Relaxed structures from a DFT study of an O vacancy near the interface of amorphous Al2O3 on bixbyite In2O3(001)

They can include metastable forms and reference structures, such as a clean host or a free molecule. Learned potentials proposed many of the starting structures, and made any amorphous part.

A reaction's end (Al44H2In48O137), relaxed in HSE06:
231
Lattice="10.1571 0 0 0 10.1571 0 0 0 26.5713" pbc="T T T"
O 6.503 3.942 0.186
O 1.948 4.474 0.18
O 3.87 9.411 0.328
In 2.666 7.707 0.91
In 0.105 4.912 1.029
In 7.883 2.638 1.144
In 7.614 7.703 1.136
In 0.216 9.783 1.077
In 5.275 0.516 1.237
In 2.72 2.78 1.189
In 5.334 5.376 1.211
O 9.319 1.192 2.106
O 1.193 6.381 2.126
O 6.319 9.051 2.114
O 4.197 3.998 2.236
O 4.004 6.742 2.285
O 1.72 9.098 2.399
O 3.649 1.303 2.498
O 8.779 4.097 2.485
O 6.789 6.286 2.499
O 9.078 8.611 2.466
O 6.502 1.675 2.621
O 1.392 3.591 2.658
In 7.833 0.082 3.322
In 2.658 5.205 3.298
In 0.49 7.708 3.643
In 5.527 7.721 3.631
In 4.926 2.631 3.731
In 9.997 2.643 3.676
In 2.678 0.087 3.946
In 7.832 5.2 4.035
O 4.012 8.639 4.741
O 1.363 1.654 4.816
O 6.466 3.659 4.787
O 9.129 6.766 4.812
O 6.803 9.148 4.835
O 8.753 1.249 4.857
O 3.684 4.112 4.915
O 1.737 6.307 4.875
O 4.12 1.226 5.161
O 6.353 6.425 5.197
O 1.258 9.071 5.193
O 9.23 3.999 5.288
In 5.247 4.918 6.145
In 0.146 0.461 6.21
In 2.704 2.599 6.181
In 7.757 2.669 6.221
In 0.195 5.538 6.244
In 2.677 7.73 6.205
In 7.772 7.757 6.202
In 5.242 9.93 6.183
O 6.347 1.334 7.159
H 4.211 2.901 7.199
O 1.414 4.028 7.235
O 4.094 6.348 7.19
O 9.173 9.104 7.176
O 6.678 4.126 7.542
O 8.736 6.323 7.55
O 3.636 9.168 7.526
O 1.679 1.241 7.574
O 9.112 1.734 7.625
O 6.405 8.726 7.603
O 1.334 6.799 7.661
In 7.728 0.182 8.393
In 2.683 5.288 8.551
In 0.492 2.711 8.758
In 5.502 2.764 8.8
In 4.849 7.811 8.751
In 9.938 7.789 8.765
H 4.189 4.264 8.96
In 2.661 0.166 9.094
In 7.741 5.255 9.088
O 9.1 3.686 9.842
O 6.393 6.842 9.827
O 6.754 1.333 9.912
O 3.97 1.757 9.916
O 1.3 8.788 9.89
O 8.695 9.236 9.92
O 1.633 4.163 10.029
O 3.594 6.536 10.011
O 1.237 1.392 10.344
O 6.415 4.104 10.347
O 9.166 6.463 10.328
O 4.075 9.214 10.308
In 5.183 0.576 11.309
In 2.653 2.725 11.343
In 7.787 2.738 11.27
In 0.108 4.924 11.322
In 5.22 5.635 11.256
In 7.7 7.818 11.272
In 2.671 7.901 11.339
In 0.091 10.033 11.284
O 4.111 4.082 12.166
O 6.274 9.176 12.212
O 9.166 1.407 12.372
O 1.215 6.472 12.37
O 6.409 1.845 12.613
O 6.78 6.398 12.602
O 9.075 8.805 12.622
O 8.755 4.149 12.653
O 4.011 6.914 12.704
O 1.653 9.255 12.659
O 3.607 1.36 12.842
O 1.359 3.688 12.781
In 7.658 0.168 13.412
In 2.725 5.313 13.402
In 4.919 2.788 13.825
In 0.371 7.796 13.791
In 9.987 2.768 13.927
In 5.504 7.777 13.922
In 7.87 5.346 14.153
In 2.542 0.118 14.277
O 3.889 4.335 14.827
O 8.917 7.011 14.874
O 6.968 8.992 14.856
O 4.154 9.115 14.976
O 1.052 1.455 15.098
O 6.725 3.612 15.061
O 8.668 1.152 15.188
O 5.791 1.312 15.178
O 6.127 6.192 15.264
O 2.135 6.304 15.265
O 9.355 4.192 15.363
O 1.096 8.946 15.421
Al 7.253 2.044 15.775
Al 7.977 8.099 15.923
Al 4.764 0.218 16.055
Al 10.13 0.203 16.09
Al 5.992 4.753 16.224
O 3.329 1.218 16.285
Al 3.088 4.979 16.298
O 1.635 3.918 16.449
Al 1.707 7.334 16.673
Al 1.899 2.13 16.757
Al 0.075 4.797 16.75
O 9.118 9.078 16.899
O 4.631 4.104 17.155
O 0.162 6.526 17.234
O 7.034 7.651 17.342
O 7.445 4.896 17.37
O 0.608 1.105 17.539
O 7.322 2.107 17.543
O 5.625 9.997 17.515
O 3.018 6.238 17.61
O 1.429 8.558 17.99
Al 9.827 8.132 18.319
Al 8.002 3.519 18.408
O 9.776 3.979 18.365
Al 7.452 6.328 18.377
O 2.412 2.811 18.519
Al 5.856 8.44 18.466
Al 4.136 3.229 18.594
Al 6.519 0.879 18.701
O 4.176 8.214 18.934
O 5.944 6.507 19.232
Al 0.722 0.706 19.274
Al 3.78 6.413 19.306
Al 2.568 8.748 19.3
O 4.991 1.827 19.378
O 8.766 6.969 19.41
Al 1.08 3.584 19.461
O 6.816 9.435 19.556
O 9.718 9.517 19.605
O 6.898 3.922 19.701
O 4.199 4.582 19.709
O 2.414 0.271 19.776
O 7.691 1.456 20.029
O 2.193 7.251 20.127
O 0.256 2.173 20.191
O 1.808 4.716 20.605
Al 5.896 5.287 20.599
Al 8.21 9.862 20.646
Al 3.926 1.004 20.771
Al 6.484 2.571 20.911
O 4.372 6.348 21.19
Al 8.504 6.821 21.223
O 3.083 2.423 21.52
Al 3.615 4.209 21.48
Al 1.571 6.293 21.46
Al 9.295 2.276 21.623
O 5.541 1.216 21.73
O 7.259 5.714 21.675
O 5.433 3.932 21.779
O 7.848 8.4 21.779
O 3.73 9.483 21.766
O 10.005 6.168 21.937
O 9.148 0.538 22.024
O 7.772 2.979 22.082
Al 4 7.722 22.216
O 0.2 3.389 22.555
O 2.363 7.298 22.755
O 1.47 0.928 22.935
Al 1.878 2.799 22.899
O 2.766 4.469 23.037
Al 6.909 4.223 23.078
Al 2.924 10.141 23.186
Al 6.92 8.31 23.339
Al 10.146 0.046 23.397
Al 9.953 4.977 23.351
Al 5.711 1.182 23.477
O 5.213 7.747 23.512
O 0.116 8.539 23.931
O 6.884 10.023 23.985
O 4.09 0.902 24.115
O 8.422 4.704 24.11
O 6.116 5.391 24.148
O 6.157 2.723 24.164
O 7.951 7.402 24.414
O 0.886 5.83 24.486
Al 1.756 7.631 24.485
O 2.512 9.285 24.612
O 1.677 2.997 24.669
O 9.477 1.008 24.783
Al 4.845 6.335 24.913
Al 2.403 4.755 25.016
Al 7.501 5.826 25.212
Al 7.914 0.319 25.384
O 3.148 6.771 25.366
Al 9.458 7.769 25.386
O 4.197 4.58 25.505
Al 0.457 2.172 25.609
Al 5.311 3.209 25.629
Al 3.215 0.412 25.74
O 6.063 6.704 26.282
O 0.891 8.029 26.299
O 8.62 9.124 26.318
O 4.222 1.943 26.424
O 6.933 1.139 26.522
O 8.807 6.322 26.502
O 1.575 1.077 26.552
O 9.577 3.164 26.568

A reaction's end (Al44In48O137), relaxed in HSE06:
229
Lattice="10.1571 0 0 0 10.1571 0 0 0 26.5713" pbc="T T T"
O 6.448 3.984 0.183
O 1.96 4.49 0.26
O 3.882 9.486 0.358
In 2.691 7.776 0.95
In 7.887 2.686 1.122
In 0.1 4.953 1.079
In 7.625 7.758 1.141
In 0.225 9.836 1.073
In 5.304 0.573 1.244
In 2.727 2.79 1.248
In 5.369 5.431 1.276
O 9.331 1.241 2.1
O 1.21 6.425 2.147
O 6.328 9.095 2.123
O 4.202 4.049 2.269
O 4.02 6.793 2.327
O 1.727 9.165 2.413
O 8.769 4.131 2.479
O 6.816 6.345 2.52
O 9.089 8.662 2.471
O 3.678 1.339 2.55
O 6.515 1.724 2.625
O 1.397 3.627 2.696
In 7.842 0.123 3.326
In 2.666 5.242 3.331
In 0.494 7.756 3.649
In 10.003 2.669 3.691
In 5.536 7.774 3.656
In 4.941 2.669 3.767
In 2.676 0.145 3.99
In 7.829 5.231 4.048
O 6.479 3.692 4.792
O 9.127 6.805 4.808
O 4.015 8.709 4.761
O 6.806 9.188 4.845
O 8.767 1.274 4.861
O 1.376 1.698 4.851
O 1.744 6.347 4.888
O 3.693 4.124 4.972
O 6.339 6.457 5.215
O 1.259 9.105 5.204
O 4.12 1.313 5.262
O 9.233 4.03 5.267
In 0.157 0.492 6.226
In 7.783 2.696 6.223
In 5.269 4.936 6.195
In 0.17 5.578 6.234
In 2.675 7.769 6.217
In 7.771 7.788 6.21
In 5.241 9.951 6.209
In 2.724 2.659 6.25
O 6.35 1.362 7.149
O 1.351 4.05 7.226
O 4.082 6.359 7.228
O 9.177 9.129 7.181
O 6.755 4.143 7.528
O 3.639 9.177 7.545
O 1.711 1.27 7.593
O 9.122 1.739 7.633
O 8.731 6.358 7.551
O 6.405 8.746 7.617
O 1.323 6.828 7.653
In 7.734 0.193 8.404
In 2.637 5.297 8.484
In 5.457 2.74 8.717
In 0.492 2.706 8.776
In 4.859 7.801 8.765
In 9.925 7.798 8.771
In 2.659 0.155 9.115
In 7.747 5.255 9.088
O 6.4 6.834 9.839
O 6.731 1.327 9.901
O 3.959 1.743 9.935
O 9.097 3.679 9.859
O 1.307 8.764 9.898
O 8.697 9.233 9.929
O 1.686 4.143 9.995
O 3.616 6.42 9.98
O 6.341 4.081 10.275
O 9.17 6.449 10.328
O 4.071 9.166 10.317
O 1.222 1.373 10.358
In 5.178 0.556 11.313
In 7.744 2.727 11.256
In 0.107 4.894 11.313
In 5.232 5.608 11.282
In 2.668 7.844 11.324
In 7.702 7.808 11.278
In 0.092 10.014 11.304
In 2.65 2.688 11.367
O 4.112 4.049 12.171
O 6.27 9.159 12.22
O 9.14 1.385 12.368
O 1.215 6.44 12.356
O 6.395 1.828 12.624
O 8.723 4.128 12.629
O 6.78 6.381 12.601
O 9.073 8.786 12.629
O 4.012 6.882 12.69
O 1.657 9.209 12.663
O 1.328 3.662 12.753
O 3.603 1.317 12.852
In 7.647 0.145 13.427
In 2.718 5.279 13.388
In 0.368 7.764 13.789
In 4.903 2.739 13.859
In 9.965 2.73 13.909
In 5.505 7.751 13.928
In 7.854 5.318 14.144
In 2.552 0.066 14.286
O 3.805 4.247 14.812
O 8.901 6.99 14.856
O 6.971 8.96 14.873
O 4.156 9.052 14.986
O 1.043 1.411 15.073
O 6.704 3.574 15.088
O 8.662 1.129 15.198
O 5.789 1.248 15.206
O 6.104 6.148 15.249
O 9.329 4.168 15.322
O 2.136 6.277 15.256
O 1.091 8.9 15.434
Al 7.239 2.005 15.79
Al 7.988 8.074 15.943
Al 4.771 0.136 16.087
Al 10.129 0.174 16.087
O 3.329 1.157 16.25
Al 6.018 4.744 16.255
Al 3.043 4.926 16.285
O 1.588 3.864 16.418
Al 1.907 2.085 16.717
Al 0.042 4.77 16.711
Al 1.659 7.29 16.667
O 9.129 9.062 16.916
O 4.622 4.096 17.121
O 0.096 6.501 17.188
O 7.452 4.878 17.395
O 7.06 7.606 17.359
O 0.632 1.07 17.526
O 7.295 2.061 17.558
O 2.84 6.114 17.643
O 5.567 9.897 17.585
O 1.457 8.491 18.023
O 9.755 3.935 18.31
Al 7.991 3.475 18.409
Al 7.59 6.323 18.4
Al 9.856 8.14 18.353
O 2.448 2.77 18.463
Al 4.165 3.2 18.559
Al 5.852 8.296 18.577
Al 6.505 0.813 18.718
O 4.141 7.99 18.975
Al 0.761 0.704 19.265
Al 1.093 3.588 19.341
Al 2.597 8.707 19.348
O 5.007 1.812 19.381
Al 3.358 6.216 19.395
O 6.211 6.593 19.402
O 8.901 6.955 19.447
O 6.817 9.408 19.597
O 9.739 9.538 19.601
O 6.934 3.905 19.724
O 4.288 4.563 19.657
O 2.458 0.258 19.765
O 7.715 1.441 20.045
O 0.301 2.192 20.158
O 1.881 4.875 20.247
O 2.117 7.322 20.306
Al 5.947 5.313 20.595
Al 8.24 9.834 20.653
Al 3.934 1.015 20.775
Al 6.492 2.568 20.918
O 4.291 6.26 21.214
Al 8.572 6.783 21.251
Al 3.695 4.243 21.415
O 3.105 2.479 21.51
Al 9.266 2.264 21.554
Al 1.673 6.162 21.637
O 5.536 1.231 21.738
O 7.315 5.677 21.733
O 5.454 3.949 21.79
O 7.904 8.373 21.794
O 3.747 9.501 21.78
O 9.187 0.535 22.012
O 10.062 6.119 21.997
O 7.764 2.946 22.108
Al 3.996 7.719 22.193
O 0.152 3.388 22.494
O 2.497 4.674 22.684
Al 1.831 2.86 22.807
O 1.508 0.977 22.95
O 2.413 7.348 22.866
Al 6.952 4.244 23.083
Al 2.952 0.004 23.209
Al 6.95 8.309 23.337
Al 0.02 0.087 23.4
Al 9.979 4.956 23.395
Al 5.742 1.201 23.481
O 5.235 7.737 23.482
O 0.134 8.585 23.962
O 6.912 10.034 23.98
O 4.124 0.928 24.132
O 6.176 2.739 24.175
O 8.45 4.696 24.16
O 6.144 5.395 24.178
O 7.966 7.412 24.438
Al 1.779 7.708 24.544
O 1.657 3.157 24.589
O 0.878 5.875 24.558
O 2.518 9.356 24.661
O 9.506 1.062 24.782
Al 4.845 6.354 24.899
Al 2.335 4.862 25.149
Al 7.516 5.837 25.238
O 4.117 4.589 25.293
Al 7.942 0.357 25.375
Al 9.473 7.795 25.399
O 3.155 6.818 25.463
Al 0.483 2.259 25.578
Al 5.276 3.275 25.584
Al 3.241 0.48 25.756
O 6.044 6.718 26.295
O 0.899 8.083 26.333
O 8.635 9.161 26.317
O 4.227 2.012 26.441
O 1.603 1.179 26.534
O 6.964 1.167 26.526
O 8.811 6.356 26.535
O 9.596 3.226 26.562
